Relaxed structures: In0.8125Ga0.1875As/In0.0625Al0.6875Ga0.25As0.5625Sb0.4375 on InP(001)

Each layer is strained to the substrate's lattice, and an alloy is one quasirandom cell.

Bulk In0.0625Al0.6875Ga0.25As0.5625Sb0.4375, strained in its (001) plane (11 Al, 9 As, 4 Ga, 1 In and 7 Sb atoms), relaxed in r2SCAN+rVV10:
32
Lattice="8.3226 0 0 0 8.3226 0 0 0 11.813" pbc="T T T"
Al 0 4.16 0.518
Al 4.164 4.024 0.624
Al 8.304 0.016 0.712
Ga 4.188 0.096 0.802
As 2.047 0.046 2.144
Sb 2.036 4.129 2.147
As 6.279 0.042 2.157
Sb 6.288 4.131 2.154
Al 2.06 6.35 3.569
Ga 6.262 6.352 3.565
Al 1.947 1.985 3.692
Ga 6.357 1.981 3.676
Sb 4.177 2.112 5.115
Sb 4.178 6.21 5.11
As 8.302 2.022 5.197
Sb 8.305 6.289 5.191
Al 8.227 4.044 6.621
Al 4.29 4.16 6.741
Al 8.305 0.107 6.751
In 4.163 8.322 6.865
As 1.939 0.046 8.248
Sb 2.059 4.135 8.168
As 6.297 4.125 8.191
As 6.369 0.031 8.259
Al 6.268 2.065 9.648
Ga 6.358 6.251 9.561
Al 1.942 6.351 9.618
Al 2.06 1.988 9.726
As 4.181 2.012 11.034
As 8.304 2.043 11.071
Sb 4.174 6.281 11.05
As 8.302 6.288 11.081

A superlattice of the two layers (16 Al, 36 As, 12 Ga, 20 In and 12 Sb atoms), relaxed in r2SCAN:
96
Lattice="8.3226 0 0 0 8.3226 0 0 0 36.1156" pbc="T T T"
In 8.305 4.107 0.684
In 8.284 0.03 0.842
Ga 4.196 4.179 0.773
In 4.193 8.302 0.893
As 2.164 4.152 2.158
As 6.176 4.246 2.261
As 2.072 0.014 2.368
As 6.241 8.231 2.479
In 2.125 2.147 3.839
In 6.209 2.14 3.848
In 2.094 6.18 3.816
Ga 6.225 6.179 3.834
As 0.009 2.095 5.349
As 4.25 6.131 5.338
As 8.228 6.209 5.262
As 4.164 2.184 5.46
Ga 4.181 4.185 6.863
In 8.312 4.175 6.888
In 4.177 8.291 6.858
In 8.306 8.295 6.869
As 2.191 4.177 8.312
As 6.138 4.164 8.334
As 2.094 8.314 8.432
As 6.227 8.322 8.457
In 2.128 2.129 9.962
In 6.2 2.128 9.965
In 2.127 6.2 9.958
In 6.195 6.197 9.96
As 8.314 2.115 11.487
As 8.321 6.202 11.454
As 4.176 2.198 11.62
As 4.161 6.134 11.594
In 4.176 8.312 13.035
In 8.292 8.3 12.993
Ga 4.175 4.185 13.091
In 8.298 4.181 13.09
As 2.177 4.168 14.521
As 2.064 8.32 14.53
As 6.138 4.26 14.611
As 6.241 8.219 14.618
In 2.099 2.07 16.08
In 6.218 2.063 16.073
In 2.106 6.256 16.097
Ga 6.203 6.26 16.096
As 8.22 6.273 17.539
As 8.317 2.048 17.626
As 4.251 6.281 17.631
As 4.162 2.041 17.679
Al 8.294 4.179 18.834
Al 4.183 4.159 18.927
Al 8.306 8.304 19.001
Ga 4.176 0.005 19.086
As 2.044 0.002 20.434
As 6.275 0.014 20.441
Sb 2.036 4.164 20.426
Sb 6.282 4.146 20.48
Al 1.959 1.985 21.937
Al 2.05 6.343 21.891
Ga 6.273 6.358 21.886
Ga 6.339 1.965 21.952
Sb 4.166 2.105 23.399
Sb 4.179 6.209 23.414
As 8.308 2.016 23.45
Sb 8.307 6.287 23.508
Al 8.227 4.028 24.897
Al 8.307 0.117 25.032
Al 4.291 4.152 25.028
In 4.156 0 25.16
Sb 2.054 4.134 26.448
As 6.373 0.037 26.539
As 1.93 0.051 26.537
As 6.303 4.121 26.467
Ga 6.365 6.252 27.839
Al 6.277 2.068 27.923
Al 1.934 6.352 27.896
Al 2.05 1.992 28.006
As 4.183 2.013 29.283
Sb 4.173 6.281 29.312
As 8.301 2.047 29.36
As 8.303 6.289 29.372
Al 0.005 4.161 30.626
Al 4.159 4.016 30.682
Al 8.3 0.022 30.817
Ga 4.2 0.106 30.86
As 2.077 0.066 32.208
Sb 2.059 4.115 32.235
Sb 6.265 4.129 32.223
As 6.257 0.055 32.256
Ga 6.206 6.34 33.634
Al 2.111 6.365 33.602
Al 1.984 1.976 33.796
Ga 6.34 2.007 33.775
Sb 8.321 6.299 35.13
As 8.311 2.007 35.232
Sb 4.157 6.211 35.236
Sb 4.19 2.113 35.284
